Relaxed structures from a DFT study of the fcc Rh(001) / fcc Ir(001) junction

They can include metastable forms and reference structures, such as a clean host or a free molecule. Learned potentials proposed many of the starting structures, and made any amorphous part.

The stack (Ir20Rh20), relaxed in r2SCAN under constraints:
40
Lattice="5.4064 0 0 0 5.4064 0 0 0 31" pbc="T T F"
Rh 1.352 1.352 6.5
Rh 4.055 1.352 6.5
Rh 1.352 4.055 6.5
Rh 4.055 4.055 6.5
Rh 0 0 8.391
Rh 2.703 0 8.391
Rh 0 2.703 8.391
Rh 2.703 2.703 8.391
Rh 1.352 1.351 10.272
Rh 4.055 1.351 10.272
Rh 1.352 4.054 10.272
Rh 4.055 4.054 10.272
Rh 0.001 2.703 12.172
Rh 2.704 2.703 12.172
Rh 0.001 5.406 12.172
Rh 2.704 5.406 12.172
Rh 1.352 1.351 14.081
Rh 4.056 1.351 14.081
Rh 1.352 4.054 14.081
Rh 4.056 4.054 14.081
Ir 0.001 2.702 15.986
Ir 2.704 2.702 15.986
Ir 0.001 5.405 15.986
Ir 2.704 5.405 15.986
Ir 1.353 1.35 17.896
Ir 4.056 1.35 17.896
Ir 1.353 4.054 17.896
Ir 4.056 4.054 17.896
Ir 0.001 2.702 19.843
Ir 2.705 2.702 19.843
Ir 0.001 5.405 19.843
Ir 2.705 5.405 19.843
Ir 1.353 1.35 21.766
Ir 4.056 1.35 21.766
Ir 1.353 4.053 21.766
Ir 4.056 4.053 21.766
Ir 0.002 2.701 23.697
Ir 2.705 2.701 23.697
Ir 0.002 5.405 23.697
Ir 2.705 5.405 23.697

One of the parted halves (Rh20), relaxed in r2SCAN with the first 8 atoms held:
20
Lattice="5.4064 0 0 0 5.4064 0 0 0 31" pbc="T T F"
Rh 1.352 1.352 6.5
Rh 4.055 1.352 6.5
Rh 1.352 4.055 6.5
Rh 4.055 4.055 6.5
Rh 0 0 8.391
Rh 2.703 0 8.391
Rh 0 2.703 8.391
Rh 2.703 2.703 8.391
Rh 1.353 1.353 10.278
Rh 4.057 1.353 10.278
Rh 1.353 4.056 10.278
Rh 4.056 4.056 10.278
Rh 0.003 0.003 12.188
Rh 2.706 0.002 12.188
Rh 0.003 2.706 12.188
Rh 2.706 2.705 12.188
Rh 1.355 1.355 13.987
Rh 4.058 1.355 13.987
Rh 1.355 4.057 13.988
Rh 4.058 4.057 13.986

One of the parted halves (Ir20), relaxed in r2SCAN with the first 8 atoms held:
20
Lattice="5.4064 0 0 0 5.4064 0 0 0 31" pbc="T T F"
Ir 1.353 1.35 21.766
Ir 4.056 1.35 21.766
Ir 1.353 4.053 21.766
Ir 4.056 4.053 21.766
Ir 0.002 2.701 23.697
Ir 2.705 2.701 23.697
Ir 0.002 5.405 23.697
Ir 2.705 5.405 23.697
Ir 0.005 0.004 16.06
Ir 2.708 0.004 16.06
Ir 0.005 2.707 16.06
Ir 2.708 2.707 16.06
Ir 1.356 1.355 17.879
Ir 4.059 1.354 17.879
Ir 1.356 4.058 17.879
Ir 4.059 4.058 17.879
Ir 0.003 0 19.84
Ir 2.706 0 19.84
Ir 0.003 2.704 19.84
Ir 2.706 2.703 19.84
